Relaxed point defects in PdIn3 (Pnma)

Each is one defect in a periodic cell, named by the atoms that it adds and removes. Nearby atoms may have rearranged, and its site needn't be the most stable one. Unless it was free, the lattice is the bulk crystal's, which may come from another functional.

One interstitial H atom (HIn24Pd8), relaxed in r2SCAN with the lattice free:
33
Lattice="-7.5307 0.0001 -5.563 7.5202 0.0006 -5.5477 0.0047 -8.3668 5.5547" pbc="T T T"
In 0.034 -2.052 -8.803
In -2.403 -0.377 -7.561
In 1.314 -3.707 -6.314
In 1.315 -0.397 -6.313
Pd -0.964 -2.053 -5.901
Pd 0.946 -6.205 -5.205
In -3.763 -2.052 -5.107
In 3.841 -2.052 -5.104
In -1.32 -4.568 -4.756
In -1.259 -7.898 -4.746
In 2.432 -7.91 -3.553
In -5.094 -4.562 -3.561
In 2.493 -4.621 -3.522
H 1.465 -2.053 -3.432
In -0.434 -2.053 -3.175
Pd -2.792 -6.236 -3.1
Pd 4.733 -6.235 -3.093
Pd 2.92 -2.053 -2.506
Pd -4.706 -2.053 -2.444
In 0.002 -6.195 -2.291
In 5.128 -3.728 -1.999
In -2.542 -3.796 -1.886
In -2.542 -0.309 -1.886
In 1.356 -3.72 -0.795
In 1.357 -0.385 -0.795
In -3.757 -6.288 -0.425
In 3.768 -6.185 -0.418
Pd -0.876 -2.053 -0.357
Pd 0.951 -6.266 0.351
In -1.314 -7.904 0.798
In -1.254 -4.574 0.809
In 2.499 -7.851 2.032
In 0.007 -6.277 3.264
